Relaxed surfaces of MgCdTe2 (Pmn21)

Miller indices refer to the conventional cell with roughly a = 4.6 Å, b = 9.1 Å, c = 6.5 Å. A slab's termination, or an adsorbate's site, needn't be the most stable one. Unless it was free, the lattice is the bulk crystal's, which may come from another functional.

A (010) slab (4 Cd, 4 Mg and 8 Te atoms), relaxed in r2SCAN+rVV10:
16
Lattice="4.585 0 0 0 6.4747 0 0 0 30.3837" pbc="T T F"
Te 0 4.948 6.981
Cd 2.292 3.638 7.795
Mg 0 6.389 9.343
Te 2.292 1.499 9.57
Te 0 4.766 11.66
Mg 2.292 3.173 11.812
Cd 0 6.379 13.979
Te 2.292 1.557 14.063
Te 0 4.794 16.321
Cd 2.292 3.142 16.405
Mg 0 6.41 18.572
Te 2.292 1.529 18.724
Te 0 4.736 20.814
Mg 2.292 3.151 21.041
Cd 0 0.401 22.588
Te 2.292 1.71 23.403

A (100) slab (6 Cd, 6 Mg and 12 Te atoms), relaxed in r2SCAN+rVV10:
24
Lattice="6.4747 0 0 0 9.1557 0 0 0 25.8425" pbc="T T F"
Te 1.59 3.42 6.927
Te 1.541 8.042 7.008
Mg 2.868 1.151 7.754
Cd 2.84 5.732 7.784
Cd 0.135 3.421 9.317
Mg 0.1 8.028 9.359
Te 4.988 5.738 9.546
Te 4.935 1.131 9.555
Te 1.722 3.406 11.702
Te 1.676 8.044 11.701
Mg 3.342 1.134 11.854
Cd 3.325 5.735 11.854
Cd 0.087 3.421 13.988
Mg 0.104 8.022 13.988
Te 4.913 1.112 14.141
Te 4.959 5.749 14.141
Te 1.75 3.418 16.297
Te 1.698 8.025 16.288
Mg 3.337 1.127 16.484
Cd 3.372 5.734 16.526
Cd 6.077 3.424 18.058
Mg 6.105 8.005 18.088
Te 4.779 1.113 18.835
Te 4.827 5.736 18.916

A (122) slab (10 Cd, 10 Mg and 20 Te atoms), relaxed in r2SCAN+rVV10 with the first 8 atoms held:
40
Lattice="11.2137 0 0 3.7384 10.5846 0 0 0 23.6046" pbc="T T F"
Mg 10.29 0.324 11.819
Te 1.864 0.352 11.77
Mg 2.788 2.979 11.803
Te 5.573 2.978 11.804
Cd 6.542 5.631 11.794
Te 9.36 5.607 11.835
Cd 10.295 8.271 11.803
Te 13.126 8.273 11.8
Te 5.675 2.903 6.996
Te 9.416 5.489 7
Te 13.198 8.115 7.05
Te 1.988 0.226 7.055
Mg 3.07 2.627 7.749
Mg 6.804 5.261 7.753
Cd 10.556 7.873 7.797
Cd 14.303 10.526 7.813
Cd 6.496 1.719 9.397
Cd 10.253 4.355 9.419
Mg 2.79 6.976 9.446
Mg 6.511 9.629 9.431
Te 1.886 4.332 9.538
Te 5.591 6.991 9.496
Te 9.299 9.626 9.538
Te 9.324 1.675 9.587
Te 1.844 4.346 14.032
Te 9.365 1.679 14.072
Te 5.551 6.996 14.06
Te 9.326 9.622 14.097
Cd 6.517 1.719 14.188
Mg 10.265 4.32 14.187
Mg 2.762 6.985 14.173
Cd 6.49 9.676 14.185
Cd 3.072 2.611 15.82
Cd 6.821 5.256 15.8
Mg 10.539 7.906 15.85
Mg 14.271 10.554 15.866
Te 13.158 8.166 16.53
Te 1.931 0.227 16.617
Te 5.702 2.867 16.619
Te 9.461 5.505 16.55

A (120) slab (8 Cd, 8 Mg and 16 Te atoms), relaxed in r2SCAN+rVV10:
32
Lattice="6.4747 0 0 0 12.9582 0 0 0 27.3515" pbc="T T F"
Cd 0.026 8.931 8.582
Te 1.881 7.05 8.694
Te 4.681 4.143 8.776
Te 4.637 10.795 8.753
Te 1.711 0.684 8.865
Mg 6.437 2.44 9.862
Cd 6.395 5.758 10.301
Mg 3.202 2.441 10.38
Cd 3.233 8.917 10.37
Mg 0.044 12.074 10.409
Te 4.917 0.874 12.018
Te 1.514 4.009 12.027
Te 4.933 7.395 12.084
Te 1.562 10.451 12.102
Cd 3.267 5.691 13.518
Mg 3.243 12.126 13.533
Cd 0.029 2.4 13.834
Mg 0.005 8.923 13.818
Te 4.799 10.599 15.25
Te 1.696 0.697 15.268
Te 4.751 4.082 15.325
Te 1.68 7.217 15.333
Mg 3.281 8.975 16.942
Mg 6.439 5.65 16.972
Cd 6.47 12.132 16.982
Cd 3.157 2.333 17.05
Mg 3.199 5.651 17.49
Te 4.949 7.407 18.486
Te 1.444 3.949 18.576
Te 1.4 10.255 18.599
Te 5.118 1.041 18.658
Cd 3.263 12.118 18.769

A (010) slab (6 Cd, 6 Mg and 12 Te atoms), relaxed in r2SCAN+rVV10 with the first 8 atoms held:
24
Lattice="4.585 0 0 0 6.4747 0 0 0 39.5394" pbc="T T F"
Cd 2.292 3.224 16.346
Te 0 4.873 16.367
Mg 0 0.004 18.641
Te 2.292 1.586 18.655
Mg 2.292 3.241 20.898
Te 0 4.823 20.884
Te 2.292 1.635 23.173
Cd 0 6.461 23.194
Te 0 5.028 6.983
Cd 2.292 3.72 7.799
Mg 0 6.459 9.351
Te 2.292 1.57 9.557
Te 0 4.837 11.672
Mg 2.292 3.24 11.799
Te 2.292 1.615 14.038
Cd 0 6.432 14.008
Cd 2.292 3.194 25.531
Te 0 4.853 25.502
Mg 0 0.003 27.74
Te 2.292 1.6 27.868
Te 0 4.807 29.982
Mg 2.292 3.221 30.189
Cd 0 0.483 31.741
Te 2.292 1.79 32.557
